Relaxed structures from a DFT study of interstitial H near the interface of amorphous Al2O3 on amorphous InGaZnO4

They can include metastable forms and reference structures, such as a clean host or a free molecule. Learned potentials proposed many of the starting structures, and made any amorphous part.

A periodic cell (Al52Ga20HIn20O158Zn20, charge +1), relaxed in r2SCAN:
271
Lattice="11 0 0 0 11 0 0 0 25.6374" pbc="T T T"
Ga 8.28 3.728 0.301
O 7.547 9.467 0.292
O 0.251 9.912 0.259
In 2.55 3.898 0.503
Zn 6.857 0.243 0.579
Zn 3.602 0.461 0.699
O 5.655 7.233 0.777
In 3.442 7.446 0.9
Ga 5.684 5.24 1.106
O 8.959 5.307 1.059
In 10.923 6.106 1.119
O 1.341 7.694 1.067
In 9.393 9.063 1.13
O 5.84 3.213 1.181
O 3.816 5.402 1.298
O 3.103 2.162 1.621
O 9.053 2.64 1.6
O 3.388 9.629 1.584
Zn 10.955 2.859 1.652
O 0.427 0.952 1.755
Zn 1.498 9.619 1.814
O 5.611 0.301 2.13
O 0.92 4.44 2.166
H 5.259 7.453 2.298
Ga 5.824 2.061 2.563
O 9.717 7.459 2.566
O 8.903 10.479 2.65
O 6.451 5.539 2.862
Zn 8.473 5.721 2.932
O 4.674 7.662 3.094
Ga 10.486 0.26 3.163
Ga 2.926 1.984 3.421
In 4.465 9.921 3.413
Zn 8.859 2.793 3.52
O 0.519 9.669 3.511
O 1.252 6.706 3.653
O 7.18 1.92 3.804
O 4.666 2.654 3.902
Ga 1.417 4.839 3.929
Zn 5.144 4.674 4.047
Ga 10.87 7.898 3.962
O 3.007 0.296 4.087
O 9.335 4.49 4.242
O 1.715 2.96 4.343
Zn 3.065 7.038 4.292
O 6.231 9.478 4.42
In 7.709 10.931 4.432
O 10.101 1.444 4.501
O 3.31 5.134 4.519
In 6.257 7.421 4.573
O 3.225 8.767 5.041
Zn 1.779 10.069 4.998
O 8.1 6.886 5.166
Ga 5.774 2.342 5.525
Zn 0.132 2.818 5.603
O 6.287 4.139 5.567
O 0.883 4.828 5.813
O 10.816 8.03 5.76
O 9.002 10.104 5.84
In 8.399 4.92 6.024
O 6.756 0.922 6.1
O 5.116 6.748 6.171
In 2.818 3.933 6.296
O 4.164 2.225 6.547
Zn 0.415 6.436 6.726
O 1.062 10.642 6.72
In 8.881 8.197 6.773
In 10.005 0.467 7.028
In 3.974 8.246 6.985
Zn 2.787 0.837 7.082
O 1.495 2.458 7.138
O 9.735 2.599 7.083
Zn 5.695 5.304 7.431
O 9.57 6.186 7.441
O 4.247 10.325 7.354
O 1.908 7.568 7.581
O 7.486 4.446 7.848
O 7.072 8.74 7.807
Ga 0.951 9.157 7.845
In 6.444 10.784 7.791
O 3.994 4.438 7.952
O 8.434 0.372 8.472
Ga 4.382 2.675 8.522
O 10.234 8.887 8.474
In 8.06 2.548 8.558
O 6.049 1.876 8.653
In 0.271 3.065 8.755
O 3.326 1.125 9.084
Zn 8.627 5.507 9.069
O 4.249 8.27 9.106
O 10.927 0.986 9.215
O 5.934 6.052 9.312
O 1.994 9.689 9.342
Ga 3.908 10.164 9.266
Zn 2.298 7.535 9.599
O 9.497 3.805 9.668
In 6.351 8.097 9.673
O 5.696 10.389 9.904
Zn 1.618 0.496 9.972
O 1.674 3.899 10.007
Ga 10.03 7.934 10.092
O 8.358 7.077 10.221
In 9.378 0.215 10.442
O 4.513 3.385 10.372
Ga 4.72 5.245 10.4
O 0.513 6.924 10.383
Zn 6.009 1.366 10.572
O 7.93 1.746 10.676
O 3.208 6.345 10.8
Ga 2.855 2.989 11.177
O 9.768 9.361 11.275
O 2.101 1.377 11.581
In 1.21 5.325 11.623
In 9.161 3.04 11.724
O 3.423 9.337 11.791
Zn 7.517 6.371 11.992
Ga 4.236 7.484 11.985
O 5.932 8.429 11.982
O 5.428 5.896 12.065
O 5.172 1.215 12.268
O 10.989 3.65 12.305
Zn 5.06 10.303 12.315
O 10.095 1.001 12.381
O 8.123 4.653 12.458
O 2.808 4.163 12.571
Ga 0.873 1.246 12.918
Ga 9.809 8.95 13.087
O 8.316 7.788 13.248
Ga 2.295 9.124 13.272
Zn 4.337 4.84 13.447
O 0.543 8.289 13.401
O 3.232 7.364 13.494
O 0.544 5.625 13.636
Ga 5.961 2.003 13.687
O 7.831 2.19 13.742
Ga 6.695 8.455 13.806
O 1.505 10.76 13.822
O 5.881 3.806 14.012
Al 0.036 4.002 14.103
Al 7.721 4.097 14.082
O 6.267 10.214 14.061
O 0.705 2.337 14.357
Al 0.626 7.004 14.638
O 9.508 10.016 14.552
In 9.324 1.123 14.81
O 9.39 3.83 14.871
O 7.427 5.618 15.047
O 3.08 9.258 15.078
O 5.703 7.631 15.228
O 4.101 5.705 15.32
Al 3.613 7.53 15.308
O 5.33 1.463 15.38
O 10.184 7.286 15.601
Al 1.9 10.467 15.574
O 1.952 6.787 15.733
Al 6.185 10.942 15.673
O 3.034 3.389 15.757
Al 5.792 5.735 15.837
O 0.659 4.258 15.977
Al 2.432 5.05 16.045
Al 8.625 6.527 16.037
Al 9.799 9.031 16.043
Al 1.356 2.511 16.067
O 7.83 0.33 16.227
O 2.208 1.002 16.283
O 8.149 8.29 16.321
O 0.441 9.712 16.343
Al 4.57 2.779 16.382
O 10.477 1.895 16.54
Al 9.75 3.594 16.69
O 5.702 4.136 16.77
O 5.507 9.772 16.789
Al 6.487 8.245 16.936
O 8.027 2.848 17.246
O 8.899 5.184 17.194
O 3.926 7.685 17.27
O 6.62 6.42 17.375
Al 7.233 4.369 17.628
O 2.703 10.197 17.711
Al 7.866 1.185 17.778
O 2.48 5.214 17.819
Al 4.154 9.333 17.827
O 4.254 1.967 17.904
O 1.508 2.608 18.033
Al 2.601 1.075 18.127
Al 0.961 9.622 18.057
Al 2.686 6.888 18.295
O 10.294 3.554 18.496
O 1.338 7.978 18.529
O 10.153 9.133 18.529
O 6.442 0.569 18.629
Al 10.845 1.816 18.627
Al 1.138 4.321 18.657
O 6.714 8.529 18.713
O 0.829 0.237 18.822
O 9.275 0.855 18.778
O 0.107 5.775 18.901
Al 9.434 5.084 19.211
Al 7.181 6.818 19.152
O 7.439 4.782 19.337
O 8.92 6.87 19.313
Al 10.67 7.475 19.254
Al 5.076 1.558 19.453
O 4.519 9.379 19.615
Al 9.444 10.327 19.644
Al 6.343 10.012 19.771
O 3.3 0.934 19.875
O 3.425 6.754 19.905
O 1.876 4.251 20.341
O 0.42 1.951 20.438
O 5.945 2.848 20.439
O 5.92 6.426 20.352
O 7.953 10.184 20.493
Al 0.934 0.233 20.714
Al 4.802 7.798 20.698
Al 6.121 4.663 20.791
O 2.03 9.789 20.841
O 5.534 0.395 20.863
O 9.732 4.746 20.941
Al 3.716 10.514 20.916
Al 2.916 5.512 21.048
O 0.062 7.521 20.986
O 10.401 10.408 21.08
Al 1.278 3.018 21.48
O 6.141 8.812 21.47
O 4.348 4.635 21.661
Al 6.564 1.701 21.8
Al 0.006 5.825 21.805
Al 1.615 8.203 21.756
O 3.577 8.229 21.974
O 1.775 6.309 22.135
Al 7.551 9.634 22.118
O 8.234 2.372 22.239
O 7.151 4.892 22.314
Al 8.842 4.227 22.393
O 0.968 0.5 22.538
O 2.666 2.474 22.518
O 0.401 3.997 22.629
O 3.826 10.93 22.73
Al 4.109 3.406 22.918
Al 10.557 10.274 22.863
O 6.958 0.126 22.988
O 9.003 9.094 22.988
O 5.587 2.45 23.107
O 9.736 5.973 23.087
Al 2.444 0.86 23.32
O 0.697 8.886 23.252
Al 4.118 7.947 23.595
Al 6.539 5.773 23.732
O 4.986 6.475 23.737
Al 5.316 10.832 23.688
Al 9.217 7.488 23.772
Al 8.68 1.732 23.852
O 9.969 0.538 24.189
O 9.298 3.544 24.203
O 7.529 7.177 24.242
Al 0.09 3.915 24.324
O 5.324 9.143 24.271
O 4.042 3.505 24.69
O 2.748 8.085 24.669
O 2.154 0.505 24.988
Al 5.683 2.655 25.001
Al 0.962 8.42 24.975
O 5.155 0.832 25.146
O 6.666 4.62 25.114
O 7.471 1.96 25.159
O 0.998 5.13 25.199
O 10.208 7.683 25.234
Al 6.507 8.233 25.243
O 0.579 2.562 25.348
Al 0.441 0.732 25.518

A periodic cell (Al52Ga20HIn20O158Zn20, charge -1), relaxed in r2SCAN:
271
Lattice="11 0 0 0 11 0 0 0 25.6374" pbc="T T T"
O 7.574 9.445 0.23
O 0.273 9.913 0.25
Ga 8.281 3.786 0.29
In 2.538 3.91 0.471
O 5.648 7.099 0.583
Zn 6.933 0.222 0.696
Zn 3.537 0.536 0.688
Ga 5.612 5.199 1.05
O 8.957 5.382 1.005
O 5.736 3.122 1.106
In 3.571 7.501 1.111
O 1.405 7.719 1.125
In 9.402 9.064 1.103
In 10.953 6.141 1.159
O 3.766 5.364 1.286
O 3.024 2.183 1.643
O 9.04 2.718 1.604
O 3.326 9.821 1.613
O 0.341 0.986 1.731
Zn 10.953 2.906 1.655
Zn 1.451 9.626 1.857
O 0.898 4.489 2.189
O 5.826 0.27 2.361
O 9.825 7.531 2.524
O 8.772 10.592 2.492
Ga 5.807 2.117 2.573
O 6.366 5.248 2.756
Zn 8.284 5.974 2.791
H 7.403 7.595 2.834
Ga 10.337 0.325 3.106
O 4.37 7.727 3.091
Ga 2.857 2.042 3.45
Zn 8.793 3.019 3.501
O 0.4 9.764 3.512
In 4.252 9.897 3.514
O 7.17 2.089 3.815
O 1.208 6.755 3.761
O 4.611 2.662 3.903
Zn 5.036 4.731 4.008
Ga 1.381 4.9 3.961
Ga 10.85 7.969 4.001
O 2.898 0.391 4.192
O 9.228 4.734 4.171
In 7.369 10.937 4.178
O 1.616 3.016 4.335
In 6.209 7.494 4.25
Zn 3.055 7.09 4.379
O 10.073 1.522 4.481
O 3.238 5.131 4.573
O 5.921 9.54 4.681
Zn 1.59 10.218 5.046
O 2.945 8.869 5.138
Ga 5.741 2.455 5.511
O 7.792 6.954 5.468
O 8.77 10.07 5.524
O 6.18 4.255 5.578
Zn 0.161 2.947 5.657
O 10.694 8.131 5.798
O 0.859 4.91 5.883
O 6.72 1.014 6.026
In 8.347 5.033 6.011
O 4.966 6.853 5.997
In 2.812 4.072 6.398
In 9.743 0.596 6.477
O 4.161 2.352 6.602
O 0.816 10.789 6.74
Zn 0.352 6.538 6.76
In 8.749 8.285 6.753
In 3.935 8.361 6.917
O 9.745 2.679 7.03
Zn 2.749 0.953 7.085
O 1.514 2.546 7.179
Zn 5.664 5.456 7.281
O 4.177 10.453 7.329
O 9.545 6.289 7.509
O 1.778 7.709 7.616
In 6.363 10.87 7.69
O 7.456 4.461 7.821
O 7.08 8.903 7.915
Ga 0.822 9.306 7.867
O 4.024 4.547 8.052
O 8.46 0.455 8.177
In 8.081 2.579 8.511
Ga 4.412 2.732 8.553
O 10.121 9.047 8.609
O 6.073 1.898 8.674
In 0.245 3.067 8.788
O 4.197 8.364 9.04
O 3.308 1.204 9.117
Zn 8.574 5.516 9.055
O 5.916 6.161 9.198
Ga 3.865 10.256 9.229
O 1.944 9.793 9.334
O 10.93 1.157 9.585
Zn 2.261 7.63 9.57
O 9.447 3.8 9.67
In 6.293 8.169 9.69
O 5.643 10.436 9.899
O 1.696 3.909 10.002
In 9.347 10.952 10.025
Zn 1.634 0.543 10.102
Ga 9.99 7.895 10.121
Ga 4.675 5.299 10.227
O 8.322 7.066 10.247
O 4.539 3.431 10.38
O 0.502 6.946 10.399
Zn 6.09 1.326 10.581
O 8.044 1.519 10.614
O 3.2 6.407 10.731
Ga 2.882 3.011 11.185
O 9.761 9.365 11.293
In 1.208 5.329 11.595
O 2.191 1.398 11.699
In 9.215 2.85 11.707
O 3.387 9.338 11.807
O 5.442 5.914 11.95
Ga 4.226 7.488 11.948
Zn 7.524 6.26 11.957
O 5.901 8.47 11.952
O 5.19 1.236 12.256
O 10.982 3.66 12.258
Zn 5.026 10.326 12.298
O 8.134 4.522 12.393
O 2.832 4.233 12.538
O 10.12 1.054 12.751
Ga 0.944 1.256 13.028
Ga 9.802 8.926 13.091
O 8.308 7.738 13.211
Ga 2.301 9.105 13.304
Zn 4.376 4.895 13.375
O 0.553 8.268 13.415
O 3.273 7.333 13.489
O 0.584 5.604 13.641
Ga 5.921 2.033 13.697
O 7.774 2.168 13.777
Ga 6.696 8.432 13.754
O 1.54 10.738 13.896
O 5.877 3.846 14.015
Al 0.076 3.978 14.046
Al 7.765 4.041 14.046
O 6.257 10.184 14.044
O 0.998 2.494 14.339
Al 0.655 6.975 14.645
O 9.494 9.921 14.587
In 9.311 1.055 14.771
O 9.452 3.78 14.831
O 7.484 5.563 15.025
O 3.12 9.214 15.093
O 5.744 7.589 15.203
O 4.135 5.678 15.329
Al 3.659 7.49 15.306
O 5.322 1.435 15.383
O 10.216 7.225 15.614
Al 1.954 10.423 15.635
O 1.988 6.763 15.734
Al 6.19 10.91 15.652
O 3.08 3.384 15.836
Al 5.838 5.656 15.798
Al 8.65 6.476 16.045
Al 1.418 2.503 16.083
O 0.677 4.25 16.092
Al 2.466 5.036 16.075
Al 9.834 8.965 16.055
O 7.832 0.285 16.212
O 2.255 0.978 16.309
O 8.19 8.232 16.35
Al 4.599 2.74 16.419
O 0.475 9.653 16.366
O 10.54 1.852 16.47
Al 9.831 3.557 16.655
O 5.751 4.078 16.769
O 5.532 9.731 16.778
Al 6.512 8.196 16.915
O 8.078 2.782 17.227
O 8.933 5.122 17.183
O 6.658 6.367 17.346
O 3.972 7.644 17.286
Al 7.288 4.297 17.611
O 2.736 10.141 17.698
Al 7.896 1.126 17.765
Al 4.199 9.29 17.842
O 4.295 1.916 17.934
O 2.53 5.196 17.85
Al 2.635 1.031 18.147
O 1.542 2.562 18.06
Al 0.992 9.565 18.078
Al 2.743 6.86 18.329
O 10.317 3.493 18.492
O 6.483 0.505 18.637
Al 10.883 1.77 18.63
Al 1.152 4.292 18.622
O 1.376 7.926 18.55
O 10.19 9.077 18.555
O 6.743 8.478 18.697
O 0.87 0.19 18.823
O 9.319 0.79 18.75
O 0.113 5.731 18.872
Al 7.2 6.764 19.132
Al 9.457 5.027 19.208
O 7.472 4.715 19.32
O 8.939 6.815 19.322
Al 10.696 7.419 19.268
Al 5.119 1.483 19.471
O 4.55 9.315 19.628
Al 9.474 10.28 19.654
Al 6.378 9.937 19.788
O 3.334 0.861 19.888
O 3.454 6.722 19.947
O 1.858 4.231 20.335
O 5.943 6.358 20.327
O 0.434 1.898 20.439
O 6 2.768 20.443
O 7.988 10.148 20.508
Al 0.968 0.182 20.715
Al 4.843 7.731 20.75
Al 6.151 4.593 20.775
O 2.054 9.734 20.835
O 5.562 0.318 20.87
O 9.768 4.69 20.939
Al 3.748 10.437 20.947
O 0.11 7.454 20.996
Al 2.943 5.45 21.051
O 10.438 10.353 21.083
O 6.206 8.741 21.444
Al 1.285 2.981 21.468
O 4.37 4.527 21.594
Al 6.595 1.618 21.816
Al 0.055 5.765 21.817
Al 1.662 8.157 21.777
O 3.613 8.241 22.006
Al 7.587 9.581 22.137
O 8.26 2.306 22.245
O 1.829 6.262 22.156
O 7.184 4.829 22.287
Al 8.862 4.165 22.38
O 0.999 0.452 22.525
O 2.685 2.429 22.471
O 0.434 3.96 22.634
O 3.857 10.904 22.755
Al 4.134 3.341 22.893
Al 10.604 10.225 22.875
O 6.968 0.062 22.994
O 9.058 9.05 22.988
O 5.598 2.366 23.107
O 9.787 5.925 23.091
Al 2.465 0.838 23.306
O 0.771 8.849 23.274
O 5.011 6.388 23.508
Al 4.143 7.863 23.636
Al 6.565 5.727 23.702
Al 5.338 10.771 23.739
Al 9.272 7.441 23.782
Al 8.7 1.706 23.877
O 9.998 0.518 24.179
O 9.296 3.527 24.186
O 7.569 7.131 24.191
O 5.372 9.069 24.239
Al 0.078 3.937 24.328
O 4.029 3.438 24.653
O 2.833 8.033 24.764
O 2.133 0.541 24.967
Al 5.69 2.578 24.995
Al 1.049 8.395 25.02
O 6.665 4.555 25.073
O 5.175 0.754 25.212
O 7.49 1.907 25.169
O 0.981 5.147 25.199
O 10.27 7.672 25.227
Al 6.558 8.179 25.226
O 0.562 2.58 25.345
Al 0.427 0.742 25.516

A periodic cell (Al52Ga20HIn20O158Zn20, charge -1), relaxed in r2SCAN:
271
Lattice="11 0 0 0 11 0 0 0 25.6374" pbc="T T T"
O 7.561 9.427 0.233
O 0.274 9.913 0.213
Ga 8.316 3.75 0.286
In 2.59 3.938 0.459
Zn 3.516 0.652 0.637
Zn 6.885 0.205 0.67
O 5.741 7.075 0.673
O 9.118 5.324 0.898
O 5.518 3.006 1.003
Ga 5.669 5.13 0.975
In 3.607 7.513 1.085
O 1.408 7.748 1.122
In 9.414 9.069 1.07
In 0.032 6.148 1.168
O 3.841 5.372 1.298
O 3.314 9.945 1.522
O 2.896 2.211 1.645
O 9.066 2.69 1.612
Zn 10.998 2.888 1.629
O 0.333 0.952 1.704
Zn 1.47 9.679 1.831
O 0.936 4.47 2.192
O 5.867 0.335 2.376
O 6.735 4.75 2.445
Ga 5.921 2.227 2.542
O 9.609 7.5 2.546
O 8.781 10.561 2.5
Zn 8.436 5.704 2.727
O 4.181 7.916 3.044
Ga 10.346 0.307 3.093
In 4.27 10 3.407
Ga 2.912 2.082 3.454
Zn 8.878 2.966 3.521
H 5.931 6.309 3.478
O 0.383 9.726 3.485
O 1.058 6.748 3.678
O 7.22 2.106 3.834
O 4.662 2.747 3.853
Zn 5.173 4.844 3.92
Ga 1.415 4.923 3.955
Ga 10.704 7.967 3.988
O 2.902 0.413 4.193
O 9.327 4.673 4.235
In 7.378 10.965 4.168
Zn 2.887 7.195 4.258
O 1.719 3.07 4.405
O 10.143 1.522 4.469
O 3.282 5.264 4.528
O 5.9 9.59 4.644
In 6.004 7.556 4.667
Zn 1.58 10.201 5.024
O 2.905 8.846 5.227
O 7.923 7.072 5.3
Ga 5.757 2.499 5.481
O 6.211 4.304 5.546
O 8.778 10.11 5.52
Zn 0.182 3.008 5.662
O 10.706 8.164 5.794
O 0.905 4.963 5.887
O 6.691 1.027 6.011
In 8.306 5.117 5.978
In 2.861 4.103 6.332
O 4.996 6.912 6.371
In 9.764 0.63 6.473
O 4.178 2.37 6.571
O 0.819 10.804 6.734
Zn 0.336 6.563 6.756
In 8.769 8.335 6.759
O 9.758 2.702 7.021
In 3.754 8.359 7.05
Zn 2.758 0.979 7.067
O 1.538 2.582 7.178
Zn 5.674 5.419 7.438
O 4.147 10.462 7.37
O 9.509 6.329 7.486
O 1.705 7.724 7.709
In 6.341 10.892 7.682
O 7.458 4.502 7.814
O 7.079 8.92 7.909
Ga 0.796 9.356 7.901
O 3.999 4.536 8.051
O 8.448 0.482 8.159
In 8.082 2.605 8.492
Ga 4.396 2.751 8.549
O 10.096 9.082 8.633
O 6.068 1.934 8.665
In 0.258 3.092 8.774
O 3.302 1.239 9.138
Zn 8.591 5.542 9.058
O 4.159 8.403 9.151
O 5.92 6.15 9.326
Ga 3.861 10.303 9.274
O 1.922 9.83 9.362
O 10.907 1.182 9.567
O 9.451 3.826 9.653
Zn 2.222 7.689 9.676
In 6.275 8.19 9.685
O 5.659 10.47 9.898
O 1.688 3.916 10.025
In 9.324 10.973 10.015
Zn 1.606 0.585 10.102
Ga 9.974 7.927 10.152
Ga 4.671 5.3 10.345
O 8.318 7.086 10.251
O 4.54 3.436 10.401
O 0.48 6.977 10.453
Zn 6.083 1.365 10.576
O 8.037 1.551 10.601
O 3.18 6.413 10.781
Ga 2.879 3.007 11.191
O 9.742 9.401 11.31
In 1.214 5.339 11.613
O 2.179 1.4 11.709
In 9.209 2.87 11.695
O 3.379 9.357 11.827
O 5.423 5.932 12.039
Zn 7.512 6.273 11.956
Ga 4.217 7.511 11.978
O 5.894 8.482 11.956
O 5.186 1.247 12.254
O 10.961 3.693 12.262
Zn 5.03 10.339 12.307
O 8.108 4.528 12.387
O 2.829 4.223 12.549
O 10.11 1.072 12.749
Ga 0.931 1.262 13.035
Ga 9.791 8.94 13.104
O 8.303 7.744 13.215
Ga 2.286 9.118 13.315
Zn 4.348 4.888 13.42
O 0.54 8.277 13.422
O 3.243 7.348 13.506
Ga 5.916 2.036 13.699
O 0.607 5.608 13.668
O 7.767 2.176 13.776
Ga 6.69 8.436 13.757
O 1.521 10.746 13.904
O 5.867 3.843 14.033
Al 0.062 3.99 14.047
Al 7.752 4.048 14.044
O 6.254 10.189 14.044
O 0.985 2.509 14.338
O 9.485 9.927 14.602
Al 0.651 6.99 14.658
In 9.299 1.058 14.766
O 9.441 3.797 14.831
O 7.473 5.57 15.022
O 3.119 9.23 15.098
O 5.732 7.593 15.201
O 4.12 5.688 15.336
Al 3.649 7.503 15.313
O 5.309 1.435 15.38
O 10.208 7.231 15.623
Al 1.947 10.431 15.637
Al 6.181 10.913 15.652
O 3.068 3.392 15.826
Al 5.827 5.66 15.796
O 1.978 6.778 15.758
Al 8.643 6.479 16.039
Al 1.405 2.509 16.079
O 0.665 4.253 16.111
Al 2.452 5.042 16.072
Al 9.823 8.97 16.077
O 7.822 0.289 16.207
O 2.249 0.987 16.302
O 8.175 8.231 16.345
Al 4.588 2.747 16.407
O 0.472 9.654 16.358
O 10.528 1.854 16.462
Al 9.818 3.559 16.652
O 5.738 4.083 16.768
O 5.526 9.733 16.775
Al 6.5 8.195 16.911
O 8.067 2.785 17.219
O 8.921 5.126 17.18
O 6.645 6.367 17.346
O 3.967 7.649 17.278
Al 7.277 4.301 17.604
O 2.727 10.146 17.688
Al 7.887 1.129 17.758
O 2.525 5.193 17.846
Al 4.189 9.296 17.831
O 4.285 1.921 17.921
Al 2.627 1.036 18.135
O 1.529 2.558 18.054
Al 0.985 9.563 18.066
Al 2.728 6.862 18.307
O 10.302 3.489 18.487
O 1.364 7.928 18.544
O 10.169 9.069 18.519
O 6.475 0.503 18.624
Al 10.871 1.766 18.625
Al 1.136 4.292 18.6
O 9.309 0.786 18.74
O 6.735 8.476 18.691
O 0.856 0.181 18.813
O 0.098 5.73 18.85
Al 7.194 6.764 19.127
Al 9.447 5.024 19.203
O 7.467 4.712 19.313
O 8.93 6.814 19.327
Al 10.686 7.414 19.258
Al 5.112 1.484 19.451
O 4.542 9.312 19.615
Al 9.465 10.271 19.634
Al 6.371 9.935 19.776
O 3.325 0.86 19.867
O 3.446 6.722 19.92
O 1.841 4.228 20.313
O 5.938 6.354 20.319
O 0.417 1.884 20.429
O 5.995 2.76 20.423
O 7.982 10.143 20.496
Al 0.959 0.165 20.699
Al 4.833 7.727 20.722
O 5.549 0.312 20.849
Al 6.148 4.585 20.756
O 2.06 9.718 20.821
O 9.768 4.677 20.932
Al 3.743 10.442 20.919
Al 2.935 5.446 21.018
O 0.11 7.439 20.984
O 10.436 10.32 21.059
Al 1.276 2.974 21.445
O 6.196 8.734 21.43
O 4.366 4.533 21.563
Al 6.588 1.594 21.794
Al 0.06 5.746 21.81
Al 1.666 8.138 21.762
O 3.616 8.185 22.002
O 1.831 6.247 22.138
Al 7.589 9.558 22.121
O 8.251 2.274 22.22
O 7.189 4.811 22.264
O 2.691 2.399 22.406
Al 8.859 4.125 22.36
O 0.99 0.43 22.501
O 0.45 3.953 22.626
O 3.847 10.867 22.73
Al 4.122 3.331 22.842
Al 10.602 10.203 22.857
O 6.949 0.029 22.974
O 9.058 9.023 22.973
O 5.59 2.36 23.065
O 9.814 5.906 23.1
Al 2.461 0.826 23.267
O 0.78 8.834 23.258
O 5.02 6.332 23.586
Al 4.144 7.805 23.626
Al 6.59 5.686 23.695
Al 5.325 10.701 23.709
Al 9.286 7.418 23.78
Al 8.699 1.692 23.861
O 9.985 0.493 24.148
O 9.293 3.502 24.145
O 7.582 7.098 24.185
O 5.372 9.008 24.233
Al 0.075 3.954 24.322
O 4.001 3.428 24.59
O 2.839 7.999 24.758
O 2.114 0.57 24.924
Al 5.668 2.523 24.931
O 6.701 4.497 25.048
Al 1.055 8.398 25.009
O 5.166 0.707 25.155
O 7.486 1.884 25.158
O 1.034 5.138 25.189
O 10.282 7.67 25.224
Al 6.571 8.139 25.227
O 0.51 2.575 25.324
Al 0.411 0.745 25.481
